Relaxed point defects in S3Cd2Pb3F4 (C2)

Each is one defect in a periodic cell, named by the atoms that it adds and removes. Nearby atoms may have rearranged, and its site needn't be the most stable one. Unless it was free, the lattice is the bulk crystal's, which may come from another functional.

O in place of one F atom (Cd16F31OPb24S24, charge -1), loosely relaxed in r2SCAN:
96
Lattice="-11.6395 0 0.0077 -5.8198 11.6382 0.0039 0.6937 0 -15.0738" pbc="T T T"
S -8.04 2.901 -15.063
S -5.127 5.804 -15.068
S -13.842 8.728 -15.06
S -10.952 11.62 -15.059
Cd -9.552 1.515 -13.561
Cd -3.724 1.47 -13.564
Cd -12.435 4.358 -13.588
Cd -6.653 4.415 -13.564
Cd -9.502 7.288 -13.587
Cd -3.692 7.29 -13.588
Cd -6.606 10.205 -13.599
Cd -12.423 10.208 -13.542
S -8.086 0.02 -12.031
S -11.022 2.916 -12.012
S -5.149 2.963 -12.035
S -13.856 5.843 -12.026
S -8.046 5.89 -12.009
S -10.971 8.708 -12.021
S -5.133 8.756 -12.041
S -8.066 11.637 -12.042
Pb 0.215 0.448 -10.592
Pb -2.646 3.371 -10.574
Pb -11.358 6.228 -10.558
Pb -5.599 6.302 -10.587
Pb -14.309 9.157 -10.555
Pb -8.524 9.193 -10.561
Pb -5.701 0.578 -10.447
Pb -8.324 3.191 -10.403
F -1.025 1.71 -9.059
F -3.923 4.643 -9.102
F -12.641 7.498 -9.061
F -6.835 7.553 -9.053
F -15.58 10.446 -9.092
F -9.856 1.768 -9.038
O -6.915 1.789 -8.992
F -3.936 1.819 -9.011
F -9.676 4.553 -8.967
F -12.72 4.675 -9.021
F -6.896 4.736 -9.045
F -9.827 7.574 -9.017
F -3.984 7.63 -9.013
F -12.765 10.442 -8.996
F -9.76 10.431 -9.018
F -6.922 10.518 -9.014
Pb -8.289 0.412 -7.644
Pb -5.541 3.156 -7.642
Pb -5.452 9.089 -7.55
Pb -2.56 0.327 -7.544
Pb -11.285 3.237 -7.531
Pb -14.214 6.129 -7.549
Pb -8.371 6.155 -7.533
Pb -11.295 9.039 -7.534
F -1.125 1.789 -6.065
F -12.763 7.591 -6.064
F -6.92 7.623 -6.059
F -4.105 1.676 -6.029
F -9.911 1.752 -6.015
F -6.935 1.784 -6.005
F -12.817 4.628 -6.023
F -7.034 4.63 -6.027
F -9.86 4.712 -6.038
F -3.969 4.749 -5.989
F -9.912 7.532 -6.008
F -4.089 7.541 -6.042
F -12.785 10.444 -6.011
F -15.715 10.466 -5.964
F -9.841 10.492 -6.046
F -7.001 10.458 -6.016
Pb -5.347 6.246 -4.555
Pb -11.162 0.449 -4.538
Pb -5.368 0.432 -4.529
Pb -8.275 3.365 -4.521
Pb -2.48 3.365 -4.548
Pb -11.187 6.265 -4.512
Pb -14.103 9.196 -4.547
Pb -8.259 9.184 -4.519
S -8.706 0.02 -3.044
S -2.886 0.007 -3.044
S -11.619 2.94 -3.047
S -5.804 2.928 -3.043
S -8.711 5.838 -3.042
S -2.895 5.835 -3.035
S -11.616 8.743 -3.036
S -5.78 8.745 -3.05
Cd -7.241 1.475 -1.482
Cd -1.421 1.481 -1.508
Cd -10.16 4.381 -1.488
Cd -4.338 4.377 -1.487
Cd -13.061 7.296 -1.484
Cd -7.226 7.292 -1.501
Cd -15.967 10.201 -1.482
Cd -10.16 10.203 -1.487
S -11.631 0.003 -0.004
S -2.928 2.877 -0.004
S -11.642 5.806 0.008
S -8.724 8.721 -0.016

O in place of one F atom (Cd16F31OPb24S24, charge +1), relaxed in r2SCAN:
96
Lattice="-11.6395 0 0.0077 -5.8198 11.6382 0.0039 0.6937 0 -15.0738" pbc="T T T"
S -2.232 2.885 -15.069
S -5.066 5.834 -15.066
S -8.029 8.683 -15.064
S -8.013 2.904 -15.043
S -13.83 8.726 -15.035
S -10.916 11.626 -15.029
S -5.127 11.611 -15.029
Cd -12.525 4.544 -13.74
Cd -9.445 1.395 -13.578
Cd -6.516 4.375 -13.615
Cd -9.523 7.273 -13.573
Cd -6.611 10.141 -13.58
Cd -3.721 1.512 -13.54
Cd -3.682 7.326 -13.545
Cd -12.392 10.191 -13.542
S -10.756 3.278 -12.267
S -8.009 0.013 -11.981
S -5.15 2.938 -11.965
S -13.865 5.799 -11.973
S -7.949 5.853 -12.028
S -10.967 8.676 -11.987
S -5.123 8.757 -11.982
S -8.078 11.596 -12.012
O -11.708 2.698 -11.066
Pb 0.054 0.377 -10.606
Pb -8.303 3.515 -10.642
Pb -5.556 0.472 -10.488
Pb -2.555 3.349 -10.465
Pb -11.414 6.251 -10.535
Pb -5.459 6.265 -10.488
Pb -8.485 9.077 -10.502
Pb -14.309 9.236 -10.504
F -6.857 4.688 -9.055
F -6.932 10.46 -9.052
F -6.857 1.73 -9.015
F -9.681 4.456 -9.026
F -3.925 4.66 -8.956
F -12.649 7.513 -9.02
F -6.812 7.498 -9.007
F -9.8 7.553 -8.98
F -3.985 7.616 -8.964
F -9.742 10.373 -9.015
F -15.58 10.49 -9.011
F -0.97 1.546 -8.872
F -4.006 1.735 -8.924
F -12.747 4.666 -8.908
F -12.735 10.538 -8.917
Pb -2.577 0.276 -7.468
Pb -5.435 3.222 -7.498
Pb -8.364 6.102 -7.495
Pb -14.198 6.167 -7.471
Pb -11.27 9.021 -7.504
Pb -5.475 9.055 -7.509
Pb -8.336 0.292 -7.444
Pb -11.332 3.252 -7.436
F -6.935 7.58 -6.056
F -12.876 10.494 -6.065
F -9.932 1.697 -6.001
F -6.928 1.724 -6.033
F -4.085 1.703 -5.974
F -1.133 1.803 -6.02
F -12.769 4.568 -6.03
F -7.005 4.589 -6.004
F -9.886 4.669 -6.037
F -3.997 4.68 -6.014
F -9.887 7.493 -6.007
F -12.742 7.62 -5.986
F -4.1 7.554 -5.993
F -6.987 10.424 -5.978
F -15.619 10.51 -6.038
F -9.873 10.463 -5.98
Pb -11.176 0.443 -4.465
Pb -5.338 0.43 -4.46
Pb -8.248 3.338 -4.478
Pb -2.451 3.338 -4.487
Pb -11.154 6.28 -4.464
Pb -5.348 6.267 -4.493
Pb -14.098 9.175 -4.487
Pb -8.258 9.156 -4.478
S -11.584 8.788 -3.058
S -8.703 0.016 -3.016
S -2.858 0.013 -3.027
S -11.603 2.91 -3.024
S -5.792 2.913 -3.026
S -8.669 5.82 -3.046
S -2.866 5.848 -3.05
S -5.769 8.741 -3.032
Cd -7.228 1.457 -1.452
Cd -1.398 1.474 -1.456
Cd -10.116 4.361 -1.492
Cd -4.318 4.39 -1.501
Cd -7.216 7.285 -1.479
Cd -13.055 7.356 -1.511
Cd -10.125 10.212 -1.455
Cd -15.965 10.199 -1.447
S -11.599 5.858 -0.073

O in place of one F atom (Cd16F31OPb24S24, charge +3), loosely relaxed in r2SCAN:
96
Lattice="-11.6395 0 0.0077 -5.8198 11.6382 0.0039 0.6937 0 -15.0738" pbc="T T T"
S -5.064 5.849 -15.051
S -2.219 2.898 -15.027
S -13.835 8.735 -15.034
S -10.92 11.63 -15.018
S -5.136 11.632 -15.016
Cd -12.661 4.718 -13.789
Cd -9.31 1.333 -13.664
Cd -6.531 4.403 -13.617
Cd -9.525 7.299 -13.575
Cd -6.64 10.15 -13.591
Cd -3.734 1.505 -13.525
Cd -3.724 7.384 -13.549
Cd -12.397 10.192 -13.536
S -10.803 3.273 -12.408
S -8.001 0.019 -11.967
S -8.035 5.793 -12.029
S -10.984 8.665 -11.976
S -5.156 8.791 -11.961
S -8.089 11.592 -11.987
S -5.174 2.959 -11.948
S -13.91 5.864 -11.947
O -11.76 2.578 -11.395
Pb 0.091 0.206 -10.558
Pb -8.157 3.425 -10.573
Pb -5.534 0.433 -10.457
Pb -2.654 3.363 -10.458
Pb -11.426 6.279 -10.525
Pb -5.46 6.308 -10.489
Pb -8.516 9.046 -10.488
Pb -14.293 9.232 -10.469
F -6.849 4.647 -9.089
F -6.876 1.763 -9.044
F -3.987 1.763 -8.952
F -9.627 4.306 -9.015
F -3.94 4.676 -8.987
F -12.661 7.534 -9.029
F -9.836 7.515 -8.982
F -6.82 7.485 -8.994
F -3.993 7.617 -8.985
F -9.74 10.381 -9.01
F -6.923 10.436 -9.045
F -15.584 10.502 -8.994
F -0.895 1.563 -8.946
F -12.738 4.662 -8.941
F -12.717 10.546 -8.923
Pb -2.544 0.302 -7.473
Pb -5.424 3.221 -7.456
Pb -8.376 6.095 -7.481
Pb -14.191 6.17 -7.468
Pb -11.257 9.026 -7.479
Pb -5.472 9.041 -7.468
Pb -8.329 0.283 -7.399
Pb -11.337 3.263 -7.413
F -9.927 1.697 -6.008
F -6.899 1.726 -6.014
F -4.063 1.703 -5.974
F -1.143 1.812 -5.998
F -12.789 4.6 -6.001
F -7 4.598 -6.009
F -9.894 4.696 -6.015
F -4.003 4.685 -6.01
F -9.872 7.51 -5.996
F -4.096 7.541 -5.985
F -12.74 7.619 -5.99
F -6.944 7.57 -6.045
F -6.982 10.436 -5.982
F -15.601 10.493 -6.011
F -12.848 10.475 -6.025
F -9.838 10.489 -5.989
Pb -5.313 0.423 -4.453
Pb -11.165 0.451 -4.462
Pb -8.245 3.341 -4.477
Pb -2.459 3.344 -4.474
Pb -11.157 6.279 -4.468
Pb -5.365 6.257 -4.493
Pb -14.099 9.153 -4.475
Pb -8.252 9.17 -4.476
S -8.671 5.815 -3.056
S -8.697 0.007 -3.013
S -2.847 0.017 -3.006
S -11.604 2.919 -3.039
S -5.778 2.924 -3.035
S -2.873 5.86 -3.027
S -5.769 8.734 -3.022
S -11.578 8.792 -3.037
Cd -7.204 1.454 -1.468
Cd -1.388 1.501 -1.454
Cd -10.119 4.358 -1.503
Cd -4.33 4.396 -1.483
Cd -7.228 7.271 -1.483
Cd -13.059 7.368 -1.502
Cd -15.97 10.208 -1.448
Cd -10.124 10.217 -1.435
S -11.595 5.859 -0.07
S -8.673 2.927 -0.005
S -8.723 8.676 0.003

O in place of one F atom (Cd16F31OPb24S24, atomic moments summing to 0.4 μB), relaxed in r2SCAN:
96
Lattice="-11.6395 0 0.0077 -5.8198 11.6382 0.0039 0.6937 0 -15.0738" pbc="T T T"
S -8.021 2.908 -15.056
S -2.214 2.892 -15.061
S -8.005 8.719 -15.065
S -5.118 5.779 -15.038
S -13.839 8.713 -15.029
S -10.911 11.63 -15.037
S -5.122 11.613 -15.038
Cd -12.498 4.573 -13.756
Cd -9.453 1.413 -13.584
Cd -3.7 7.279 -13.559
Cd -12.397 10.198 -13.554
Cd -3.679 1.482 -13.529
Cd -6.614 4.365 -13.517
Cd -9.466 7.297 -13.543
Cd -6.586 10.166 -13.538
S -10.763 3.276 -12.243
S -8.026 0.017 -11.979
S -5.148 2.9 -11.987
S -13.855 5.804 -11.993
S -8.038 5.838 -11.974
S -10.95 8.729 -11.988
S -5.116 8.72 -11.978
S -8.037 11.616 -11.982
O -11.849 2.681 -11.173
Pb -5.502 0.429 -10.521
Pb 0.172 0.455 -10.493
Pb -2.57 3.342 -10.491
Pb -11.346 6.245 -10.524
Pb -5.557 6.219 -10.517
Pb -8.459 9.123 -10.523
Pb -14.294 9.171 -10.52
Pb -8.437 3.266 -10.448
F -6.779 1.694 -9.024
F -6.913 4.64 -8.982
F -9.757 4.679 -9.023
F -12.634 7.509 -9.015
F -6.814 7.497 -9.011
F -9.799 7.596 -8.986
F -3.983 7.582 -8.987
F -15.55 10.409 -9.004
F -9.728 10.401 -9.014
F -12.729 10.532 -8.963
F -6.886 10.498 -8.999
F -1.073 1.613 -8.886
F -4.009 1.71 -8.924
F -12.72 4.672 -8.946
F -3.944 4.658 -8.944
Pb -8.375 0.343 -7.53
Pb -2.572 0.284 -7.467
Pb -11.263 3.221 -7.522
Pb -5.424 3.224 -7.501
Pb -14.185 6.143 -7.503
Pb -8.366 6.124 -7.51
Pb -11.285 9.045 -7.514
Pb -5.456 9.038 -7.512
F -9.862 4.671 -6.058
F -15.647 10.532 -6.055
F -12.872 10.483 -6.066
F -9.909 1.713 -5.967
F -6.939 1.741 -6.046
F -4.077 1.705 -5.962
F -1.095 1.778 -6.022
F -12.765 4.568 -6.04
F -6.995 4.601 -5.998
F -3.996 4.689 -6.009
F -9.899 7.513 -6.006
F -4.083 7.543 -5.994
F -12.734 7.614 -6.002
F -6.919 7.594 -6.017
F -6.979 10.414 -5.97
F -9.879 10.465 -5.972
Pb -11.174 0.444 -4.484
Pb -5.358 0.425 -4.484
Pb -8.252 3.339 -4.497
Pb -2.42 3.347 -4.508
Pb -11.164 6.269 -4.5
Pb -5.343 6.263 -4.496
Pb -8.253 9.149 -4.474
Pb -14.092 9.2 -4.518
S -8.67 5.834 -3.051
S -11.589 8.785 -3.07
S -8.7 0.013 -3.011
S -2.862 0.021 -3.034
S -11.597 2.911 -3.018
S -5.788 2.915 -3.03
S -2.873 5.834 -3.032
S -5.771 8.733 -3.018
Cd -7.224 1.466 -1.456
Cd -1.401 1.473 -1.462
Cd -10.123 4.383 -1.491
Cd -4.331 4.381 -1.481
Cd -7.214 7.273 -1.459
Cd -13.059 7.359 -1.519
Cd -10.126 10.209 -1.465
Cd -15.96 10.197 -1.449
S -11.575 5.906 -0.066

O in place of one F atom (Cd16F31OPb24S24, charge +2, atomic moments summing to 0.7 μB), loosely relaxed in r2SCAN:
96
Lattice="-11.6395 0 0.0077 -5.8198 11.6382 0.0039 0.6937 0 -15.0738" pbc="T T T"
S -8.034 8.683 -15.066
S -2.231 2.904 -15.026
S -5.07 5.848 -15.05
S -13.838 8.743 -15.031
S -10.919 11.636 -15.021
S -5.137 11.635 -15.006
Cd -12.7 4.757 -13.811
Cd -9.271 1.291 -13.663
Cd -6.543 4.413 -13.608
Cd -9.519 7.285 -13.571
Cd -6.649 10.163 -13.587
Cd -3.734 1.512 -13.522
Cd -3.727 7.389 -13.549
Cd -12.388 10.187 -13.538
S -10.846 3.234 -12.486
S -8.032 5.803 -12.007
S -10.985 8.662 -11.969
S -5.156 8.802 -11.959
S -8.095 11.595 -11.973
S -7.984 0.005 -11.944
S -5.178 2.957 -11.942
S -13.92 5.871 -11.934
O -11.748 2.62 -11.38
Pb 0.079 0.21 -10.557
Pb -8.143 3.416 -10.561
Pb -5.523 0.424 -10.454
Pb -2.665 3.369 -10.451
Pb -11.43 6.281 -10.519
Pb -5.475 6.309 -10.501
Pb -8.513 9.044 -10.498
Pb -14.298 9.222 -10.471
F -6.848 4.637 -9.09
F -6.866 1.752 -9.038
F -9.632 4.298 -9.017
F -3.946 4.673 -8.974
F -12.661 7.53 -9.026
F -9.836 7.514 -8.983
F -6.82 7.482 -8.991
F -3.99 7.62 -8.976
F -9.734 10.37 -9.006
F -6.918 10.439 -9.043
F -15.584 10.499 -8.998
F -0.884 1.565 -8.936
F -3.987 1.759 -8.935
F -12.743 4.661 -8.933
F -12.717 10.539 -8.918
Pb -2.543 0.299 -7.466
Pb -8.378 6.089 -7.479
Pb -14.199 6.166 -7.46
Pb -11.258 9.021 -7.479
Pb -5.476 9.032 -7.465
Pb -8.332 0.28 -7.398
Pb -5.423 3.218 -7.442
Pb -11.337 3.265 -7.402
F -6.953 7.569 -6.057
F -9.93 1.694 -6.016
F -6.905 1.724 -6.02
F -4.065 1.699 -5.98
F -1.143 1.808 -6.005
F -12.793 4.6 -6
F -7.007 4.592 -6.015
F -9.885 4.69 -6.015
F -4.002 4.679 -6.014
F -9.879 7.495 -6.012
F -4.102 7.538 -5.99
F -12.744 7.619 -6
F -6.983 10.433 -5.988
F -15.608 10.493 -6.022
F -12.852 10.474 -6.034
F -9.844 10.491 -6.006
Pb -11.17 0.451 -4.46
Pb -8.24 3.345 -4.466
Pb -2.46 3.351 -4.461
Pb -11.162 6.293 -4.456
Pb -5.352 6.269 -4.474
Pb -14.094 9.168 -4.464
Pb -8.251 9.17 -4.474
Pb -5.312 0.419 -4.449
S -11.576 8.803 -3.059
S -8.702 0.015 -3.022
S -2.844 0.017 -3.014
S -11.61 2.917 -3.028
S -5.781 2.927 -3.039
S -8.67 5.819 -3.045
S -2.881 5.858 -3.032
S -5.778 8.743 -3.038
Cd -7.209 1.457 -1.479
Cd -10.133 4.365 -1.501
Cd -4.334 4.391 -1.486
Cd -7.223 7.288 -1.48
Cd -13.061 7.385 -1.519
Cd -15.981 10.213 -1.455
Cd -1.402 1.498 -1.449
Cd -10.122 10.219 -1.446
S -11.608 5.877 -0.075
S -8.679 2.928 0.002
